Relaxed structures from a DFT study of the reaction O-H* + SiMe3(NEt2) → O-SiMe3* + HNEt2 (first ligand exchange) on hydroxylated monoclinic HfO2(-111), with 2.3 terminal OH and 2.3 bridging OH per nm²

They can include metastable forms and reference structures, such as a clean host or a free molecule. Learned potentials proposed many of the starting structures, and made any amorphous part.

A slab (C3H20Hf36O78Si), relaxed in r2SCAN+rVV10 with the first 45 atoms held:
138
Lattice="11.8704 0 0 -4.9449 11.0328 0 0 0 30" pbc="T T F"
H 5.751 0.775 6.004
H 0.148 4.439 6
H 6.411 8.122 6.001
O 6.536 0.742 6.556
O 0.933 4.409 6.553
O 7.196 8.091 6.554
H 7.313 2.317 6.789
H 1.708 5.995 6.787
H -3.897 9.674 6.787
O 7.827 3.063 7.194
O 2.221 6.74 7.193
O -3.384 10.418 7.194
O 10.59 0.437 7.717
O 4.985 4.115 7.717
O -0.62 7.793 7.717
O 4.18 0.523 7.891
O -1.425 4.201 7.891
O 4.84 7.878 7.891
O 1.743 1.992 8.309
Hf 9.5 2.307 8.263
O 8.008 5.67 8.308
Hf 3.895 5.984 8.263
O 2.403 9.348 8.307
Hf -1.71 9.662 8.263
Hf 6.26 0.164 8.485
O 8.253 0.694 8.528
Hf 3.756 2.563 8.468
Hf 0.655 3.841 8.484
O 2.648 4.372 8.528
Hf -1.849 6.241 8.467
Hf 6.92 7.519 8.484
O -2.957 8.05 8.527
Hf 4.416 9.918 8.467
Hf 0.508 0.409 8.787
Hf 6.774 4.087 8.787
Hf 1.168 7.764 8.787
O 5.817 2.115 9.188
O 0.213 5.793 9.187
O 6.478 9.47 9.187
O -0.555 2.245 9.378
O 5.71 5.923 9.378
O 0.105 9.6 9.378
O 8.502 3.201 9.729
O 2.897 6.879 9.728
O -2.708 10.556 9.728
O 3.699 2.766 10.435
O -1.907 6.447 10.435
O 4.358 10.118 10.435
O 6.613 0.148 10.787
O 1.008 3.825 10.787
O 7.274 7.502 10.79
O 0.206 0.299 10.938
O 6.471 3.976 10.939
O 0.865 7.656 10.939
Hf 5.491 1.977 11.297
Hf -0.114 5.655 11.295
Hf 6.152 9.332 11.297
Hf -0.268 2.276 11.546
Hf 5.998 5.952 11.548
O 4.224 0.414 11.617
O -1.38 4.09 11.617
O 4.888 7.768 11.626
Hf 0.392 9.634 11.555
O 9.624 1.681 11.674
O 4.02 5.36 11.674
O -1.582 9.036 11.686
Hf 8.512 3.492 11.751
Hf 2.905 7.173 11.751
Hf -2.696 10.85 11.752
Hf 8.36 0.119 11.986
Hf 2.756 3.798 11.984
Hf -2.85 7.472 11.99
O 1.771 1.793 12.355
O 8.039 5.468 12.357
O 2.43 9.148 12.358
O 7.235 1.95 12.507
O 1.631 5.632 12.501
O -3.968 9.308 12.502
O 4.554 3.008 12.846
O -1.06 6.678 12.846
O 5.213 10.369 12.841
O -0.28 2.533 13.577
O 5.985 6.191 13.581
O 0.393 9.915 13.585
O 8.803 3.519 13.923
O 3.201 7.201 13.921
O -2.408 10.885 13.935
O 2.425 3.664 14.078
O -3.197 7.324 14.092
O 3.09 11.013 14.084
Hf 1.47 1.684 14.507
Hf 7.742 5.348 14.509
Hf 2.13 9.037 14.513
O -0.005 5.06 14.742
O 6.253 8.738 14.706
O 5.595 1.391 14.758
Hf 7.591 1.921 14.811
Hf 4.497 3.216 14.809
Hf 1.986 5.603 14.806
Hf -1.111 6.882 14.807
Hf -3.613 9.28 14.801
Hf 5.158 10.563 14.805
O 0.241 0.094 15.002
Hf -1.258 3.463 15.041
O 6.512 3.769 15.017
Hf 5.005 7.147 15.025
O 0.906 7.445 15
Hf -0.6 10.822 15.064
O -1.525 8.895 15.331
O 9.666 1.564 15.41
O 4.059 5.247 15.41
O 3.261 1.684 15.563
O -2.342 5.331 15.578
O 3.929 9.017 15.575
O 0.42 2.707 16.105
O 6.686 6.396 16.108
O 1.093 10.058 16.104
H 0.934 3.46 16.501
H 7.204 7.127 16.508
H 1.604 10.808 16.511
O 7.314 1.325 16.738
O 1.698 5.008 16.733
O -3.865 8.833 16.74
H 8.107 1.283 17.279
H 2.485 4.967 17.282
H 2.831 0.245 17.472
H -0.961 9.913 17.708
C -1.853 10.415 18.097
Si -3.292 9.215 18.227
H -1.906 7.185 18.508
H 6.882 10.951 18.663
H 8.332 6.915 19.116
C -2.728 7.646 19.063
H -1.584 10.827 19.074
C 7.2 10.039 19.178
H 6.331 9.38 19.262
H -2.376 7.83 20.081
H -4.366 10.318 20.189

A slab (C3H20Hf36O78Si), relaxed in r2SCAN+rVV10 with the first 45 atoms held:
138
Lattice="11.8704 0 0 -4.9449 11.0328 0 0 0 30" pbc="T T F"
H 5.751 0.775 6.004
H 0.148 4.439 6
H 6.411 8.122 6.001
O 6.536 0.742 6.556
O 0.933 4.409 6.553
O 7.196 8.091 6.554
H 7.313 2.317 6.789
H 1.708 5.995 6.787
H -3.897 9.674 6.787
O 7.827 3.063 7.194
O 2.221 6.74 7.193
O -3.384 10.418 7.194
O 10.59 0.437 7.717
O 4.985 4.115 7.717
O -0.62 7.793 7.717
O 4.18 0.523 7.891
O -1.425 4.201 7.891
O 4.84 7.878 7.891
O 1.743 1.992 8.309
Hf 9.5 2.307 8.263
O 8.008 5.67 8.308
Hf 3.895 5.984 8.263
O 2.403 9.348 8.307
Hf -1.71 9.662 8.263
Hf 6.26 0.164 8.485
O 8.253 0.694 8.528
Hf 3.756 2.563 8.468
Hf 0.655 3.841 8.484
O 2.648 4.372 8.528
Hf -1.849 6.241 8.467
Hf 6.92 7.519 8.484
O -2.957 8.05 8.527
Hf 4.416 9.918 8.467
Hf 0.508 0.409 8.787
Hf 6.774 4.087 8.787
Hf 1.168 7.764 8.787
O 5.817 2.116 9.188
O 0.213 5.793 9.187
O 6.478 9.47 9.187
O -0.556 2.245 9.378
O 5.71 5.923 9.378
O 0.104 9.6 9.378
O 8.502 3.201 9.728
O 2.897 6.879 9.728
O -2.708 10.556 9.728
O 3.708 2.787 10.427
O -1.911 6.451 10.434
O 4.371 10.133 10.442
O 6.622 0.14 10.799
O 1.007 3.839 10.773
O 7.286 7.525 10.805
O 0.202 0.291 10.949
O 6.47 3.98 10.938
O 0.862 7.663 10.946
Hf 5.497 1.974 11.29
Hf -0.112 5.655 11.282
Hf 6.155 9.335 11.297
Hf -0.27 2.285 11.537
Hf 5.998 5.967 11.547
O 4.221 0.415 11.557
O -1.389 4.084 11.586
O 4.881 7.77 11.567
Hf 0.377 9.642 11.597
O 9.633 1.658 11.712
O 4.037 5.371 11.709
O -1.6 9.035 11.693
Hf -2.69 10.871 11.738
Hf 8.51 3.481 11.755
Hf 2.903 7.187 11.758
Hf 8.353 0.102 12.001
Hf 2.759 3.813 11.966
Hf -2.847 7.469 12.008
O 1.77 1.826 12.313
O 8.021 5.457 12.353
O 2.416 9.152 12.376
O 7.229 1.944 12.509
O 1.631 5.642 12.494
O -3.971 9.321 12.577
O 4.548 2.987 12.835
O -1.074 6.64 12.835
O 5.194 10.255 12.891
O -0.261 2.587 13.557
O 6.028 6.354 13.585
O 0.366 9.942 13.622
O -2.334 10.955 13.839
O 8.814 3.507 13.919
O 3.229 7.211 13.924
O 2.448 3.697 14.054
O -3.214 7.316 14.106
O 3.088 11.027 14.096
Hf 1.499 1.725 14.461
Hf 7.762 5.355 14.493
Hf 2.089 9.058 14.521
Hf -3.52 9.381 14.746
O 0.241 0.152 14.813
O 5.565 1.388 14.829
Hf 7.563 1.91 14.816
Hf 4.507 3.223 14.793
O 0.021 5.037 14.765
Hf 2.008 5.617 14.806
Hf -1.101 6.834 14.79
Hf 5.176 10.583 14.836
Hf -1.25 3.448 15.041
O 6.511 3.771 14.951
O 0.917 7.432 14.997
Hf 5.021 7.171 15.073
O -1.502 8.793 15.176
O 6.403 8.816 15.175
Hf -0.714 10.827 15.196
O 9.68 1.553 15.426
O 4.087 5.288 15.427
O 3.933 9.024 15.538
O 3.249 1.765 15.572
O -2.343 5.294 15.589
O 0.434 2.678 16.1
O 6.699 6.269 16.101
O 1.052 10.052 16.144
O -2.606 10.421 16.445
H 0.954 3.429 16.491
H 1.567 10.792 16.549
O 1.739 4.988 16.73
O 7.338 1.368 16.764
H 1.903 0.14 16.86
H 8.158 1.306 17.261
H 2.543 4.929 17.253
Si 6.754 6.295 17.757
H 4.305 6.823 17.911
H -3.443 8.136 17.883
H 5.269 8.313 17.901
H 7.429 3.922 18.009
H -2.685 6.545 18.023
H 5.689 4.097 18.14
C 8.315 7.137 18.315
C 5.239 7.281 18.261
C 6.641 4.56 18.415
H 5.152 7.33 19.35
H 8.341 7.247 19.403
H 6.72 4.538 19.505

A slab (C3H20Hf36O78Si), relaxed in r2SCAN+rVV10 with the first 45 atoms held:
138
Lattice="11.8704 0 0 -4.9449 11.0328 0 0 0 30" pbc="T T F"
H 5.751 0.775 6.004
H 0.148 4.439 6
H 6.411 8.122 6.001
O 6.536 0.742 6.556
O 0.933 4.409 6.553
O 7.196 8.091 6.554
H 7.313 2.317 6.789
H 1.708 5.995 6.787
H -3.897 9.674 6.787
O 7.827 3.063 7.194
O 2.221 6.74 7.193
O -3.384 10.418 7.194
O 10.59 0.437 7.717
O 4.985 4.115 7.717
O -0.62 7.793 7.717
O 4.18 0.523 7.891
O -1.425 4.201 7.891
O 4.84 7.878 7.891
O 1.743 1.992 8.309
Hf 9.5 2.307 8.263
O 8.008 5.67 8.308
Hf 3.895 5.984 8.263
O 2.403 9.348 8.307
Hf -1.71 9.662 8.263
Hf 6.26 0.164 8.485
O 8.253 0.694 8.528
Hf 3.756 2.563 8.468
Hf 0.655 3.841 8.484
O 2.648 4.372 8.528
Hf -1.849 6.241 8.467
Hf 6.92 7.519 8.484
O -2.957 8.05 8.527
Hf 4.416 9.918 8.467
Hf 0.508 0.409 8.787
Hf 6.774 4.087 8.787
Hf 1.168 7.764 8.787
O 5.817 2.115 9.188
O 0.213 5.793 9.187
O 6.478 9.47 9.187
O -0.555 2.245 9.378
O 5.71 5.923 9.378
O 0.105 9.6 9.378
O 8.502 3.201 9.729
O 2.897 6.879 9.728
O -2.708 10.556 9.728
O 3.702 2.774 10.434
O -1.905 6.46 10.437
O 4.362 10.127 10.431
O 6.615 0.146 10.786
O 1.011 3.83 10.787
O 7.278 7.499 10.785
O 0.204 0.301 10.941
O 6.473 3.981 10.941
O 0.865 7.655 10.938
Hf 5.491 1.976 11.295
Hf -0.117 5.66 11.295
Hf 6.157 9.328 11.292
Hf -0.264 2.28 11.544
Hf 6 5.96 11.549
Hf 0.391 9.633 11.548
O 4.223 0.413 11.61
O -1.384 4.093 11.594
O 4.884 7.765 11.595
O 9.633 1.677 11.696
Hf 8.514 3.496 11.749
O 4.028 5.36 11.694
O -1.582 9.036 11.688
Hf 2.908 7.173 11.751
Hf -2.702 10.845 11.756
Hf 8.362 0.113 11.982
Hf 2.756 3.799 11.985
Hf -2.854 7.482 12.005
O 1.777 1.794 12.352
O 8.037 5.476 12.358
O 2.43 9.146 12.355
O 7.239 1.952 12.499
O 1.632 5.634 12.506
O -3.976 9.303 12.495
O 4.549 2.997 12.846
O -1.063 6.676 12.856
O 5.192 10.311 12.851
O -0.258 2.59 13.563
O 6.017 6.281 13.586
O 0.392 9.911 13.577
O 8.816 3.533 13.913
O 3.224 7.204 13.924
O -2.39 10.877 13.931
O 2.436 3.668 14.082
O -3.18 7.349 14.124
O 3.087 11.021 14.078
Hf 1.48 1.693 14.5
Hf 7.756 5.36 14.5
Hf 2.136 9.041 14.507
O 5.604 1.392 14.757
Hf 7.6 1.929 14.788
Hf 4.501 3.209 14.808
O 0.002 5.076 14.769
Hf 1.996 5.609 14.808
Hf -1.104 6.89 14.819
Hf 5.159 10.574 14.805
O 0.215 0.135 14.857
O 6.288 8.758 14.882
Hf -3.599 9.321 14.863
Hf -1.247 3.471 15.037
O 6.516 3.765 14.959
O 0.918 7.452 14.992
Hf -0.59 10.824 15.046
Hf 5.008 7.159 15.053
O 9.672 1.571 15.396
O 4.065 5.25 15.407
O -1.505 8.897 15.394
O 3.271 1.67 15.57
O -2.34 5.325 15.586
O 3.915 9.028 15.562
O 0.426 2.705 16.099
O 6.672 6.266 16.111
O 1.093 10.071 16.107
H 0.942 3.448 16.506
H 1.607 10.818 16.505
O 7.331 1.379 16.736
O 1.717 5.024 16.741
O -3.725 9.419 16.844
H 8.14 1.313 17.25
H 2.506 4.978 17.286
H -2.916 9.267 17.336
H 4.856 4.221 17.75
H 6.493 3.551 17.764
Si 6.513 6.054 17.755
H 4.272 7.233 17.769
H 5.629 8.357 18.016
C 5.863 4.353 18.157
H 8.911 5.684 18.189
C 5.256 7.355 18.245
H 8.462 7.375 18.452
C 8.141 6.342 18.598
H 5.795 4.219 19.24
H 5.055 7.316 19.319
H 8.067 6.154 19.672
